Relaxed structures: Fm-3m Cu(111) on Fm-3m Pt(111)

9 cells of Cu(111) on 7 of Pt(111), with [1-10] along [2-31]; the film is strained by −2.8% and −2.8% in the plane and +1.7% along its normal. The learned potential PET-MAD placed the film on the substrate, for up to three pairs of terminations. DFT then relaxed up to 6 Å on each side of the interface, with the rest of the substrate held and the rest of the film rigid, and the same atoms of each slab alone.

The interface (Cu54Pt42), relaxed in r2SCAN+rVV10:
96
Lattice="-1.3914 7.2298 0 -5.5655 -4.8199 0 0 0 38.4" pbc="T T F"
Pt -5.564 -1.602 7.208
Pt -2.781 -1.602 7.208
Pt -4.172 0.808 7.208
Pt -1.389 0.808 7.208
Pt -5.564 3.218 7.208
Pt -2.781 3.218 7.208
Pt -1.39 5.628 7.208
Pt -5.565 -3.213 9.5
Pt -4.173 -0.803 9.5
Pt -1.391 -0.803 9.5
Pt -5.565 1.607 9.5
Pt -2.782 1.607 9.5
Pt -4.173 4.017 9.5
Pt -1.39 4.017 9.5
Pt -4.174 -2.41 11.751
Pt -5.566 0 11.751
Pt -2.783 0 11.751
Pt 0 0 11.751
Pt -4.174 2.41 11.751
Pt -1.391 2.41 11.751
Pt -2.783 4.82 11.751
Pt -5.566 -1.604 13.992
Pt -2.777 -1.603 13.99
Pt -4.173 0.812 13.992
Pt -1.392 0.807 13.998
Pt -5.564 3.22 13.998
Pt -2.78 3.219 14.005
Pt -1.386 5.627 13.999
Pt -4.163 -0.798 16.24
Pt -5.563 -3.208 16.259
Pt -1.378 -0.806 16.259
Pt -5.55 1.62 16.263
Pt -2.78 1.607 16.265
Pt -4.166 4.034 16.264
Pt -1.369 4.02 16.266
Pt -4.21 -2.377 18.563
Pt -5.499 0.039 18.565
Pt -2.768 -0.046 18.56
Pt -6.95 2.414 18.562
Pt -1.417 2.384 18.564
Pt -4.165 2.478 18.568
Pt -2.717 4.804 18.565
Cu -4.11 -0.788 20.72
Cu -2.72 3.231 20.709
Cu -5.88 -2.388 20.811
Cu -1.825 -1.507 20.828
Cu -2.206 0.89 20.806
Cu -4.609 1.545 20.831
Cu -4.988 3.971 20.815
Cu -0.946 4.839 20.832
Cu -6.878 2.434 21.005
Cu -3.187 -1.857 22.888
Cu -5.487 -1.04 22.886
Cu -3.626 0.541 22.886
Cu -1.771 2.175 22.878
Cu -4.095 2.947 22.884
Cu -2.267 4.571 22.889
Cu -5.017 -3.447 22.961
Cu -1.332 -0.246 22.962
Cu -5.951 1.342 22.966
Cu -4.563 -2.116 25.011
Cu -2.713 -0.519 25.011
Cu -5.02 0.284 25.012
Cu -0.855 1.096 25.018
Cu -3.168 1.893 24.987
Cu -5.485 2.697 25.02
Cu -1.316 3.503 24.987
Cu -3.638 4.302 24.989
Cu -1.783 5.906 25.021
Cu -5.958 -2.403 27.102
Cu -4.103 -0.796 27.102
Cu -6.422 0.007 27.102
Cu -2.248 0.811 27.102
Cu -4.567 1.614 27.102
Cu -6.886 2.417 27.102
Cu -2.711 3.22 27.102
Cu -5.03 4.024 27.102
Cu -3.175 5.63 27.102
Cu -5.035 -3.48 29.164
Cu -3.18 -1.873 29.164
Cu -5.499 -1.07 29.164
Cu -1.325 -0.267 29.164
Cu -3.644 0.537 29.164
Cu -5.963 1.34 29.164
Cu -1.788 2.143 29.164
Cu -4.107 2.946 29.164
Cu -2.252 4.553 29.164
Cu -4.571 -2.141 31.232
Cu -2.716 -0.534 31.232
Cu -5.035 0.269 31.232
Cu -0.861 1.073 31.232
Cu -3.18 1.876 31.232
Cu -5.499 2.679 31.232
Cu -1.325 3.483 31.232
Cu -3.643 4.286 31.232
Cu -1.788 5.893 31.232

The strained slab of Fm-3m Cu(111) alone (Cu54), relaxed in r2SCAN+rVV10:
54
Lattice="-1.3914 7.2298 0 -5.5655 -4.8199 0 0 0 24" pbc="T T F"
Cu -5.944 -2.39 6.773
Cu -4.089 -0.783 6.773
Cu -6.408 0.02 6.773
Cu -2.234 0.824 6.773
Cu -4.553 1.627 6.773
Cu -6.872 2.43 6.774
Cu -2.698 3.234 6.773
Cu -5.017 4.037 6.773
Cu -3.161 5.644 6.773
Cu -5.016 -3.457 8.854
Cu -3.161 -1.851 8.854
Cu -5.48 -1.048 8.854
Cu -1.306 -0.244 8.854
Cu -3.625 0.559 8.854
Cu -5.944 1.362 8.854
Cu -1.769 2.166 8.854
Cu -4.088 2.969 8.854
Cu -2.233 4.576 8.854
Cu -4.552 -2.117 10.944
Cu -2.697 -0.511 10.943
Cu -5.016 0.293 10.944
Cu -0.842 1.096 10.944
Cu -3.161 1.899 10.943
Cu -5.48 2.703 10.944
Cu -1.306 3.506 10.943
Cu -3.625 4.309 10.943
Cu -1.77 5.916 10.944
Cu -5.948 -2.396 13.034
Cu -4.093 -0.789 13.034
Cu -6.412 0.014 13.034
Cu -2.238 0.818 13.034
Cu -4.557 1.621 13.034
Cu -6.875 2.424 13.034
Cu -2.701 3.227 13.034
Cu -5.02 4.031 13.034
Cu -3.165 5.638 13.034
Cu -5.025 -3.473 15.096
Cu -3.17 -1.866 15.096
Cu -5.489 -1.063 15.096
Cu -1.315 -0.26 15.096
Cu -3.634 0.544 15.096
Cu -5.953 1.347 15.096
Cu -1.779 2.15 15.096
Cu -4.097 2.953 15.096
Cu -2.242 4.56 15.096
Cu -4.561 -2.134 17.164
Cu -2.706 -0.527 17.164
Cu -5.025 0.276 17.164
Cu -0.851 1.08 17.164
Cu -3.17 1.883 17.164
Cu -5.489 2.686 17.164
Cu -1.315 3.49 17.164
Cu -3.634 4.293 17.164
Cu -1.778 5.899 17.164
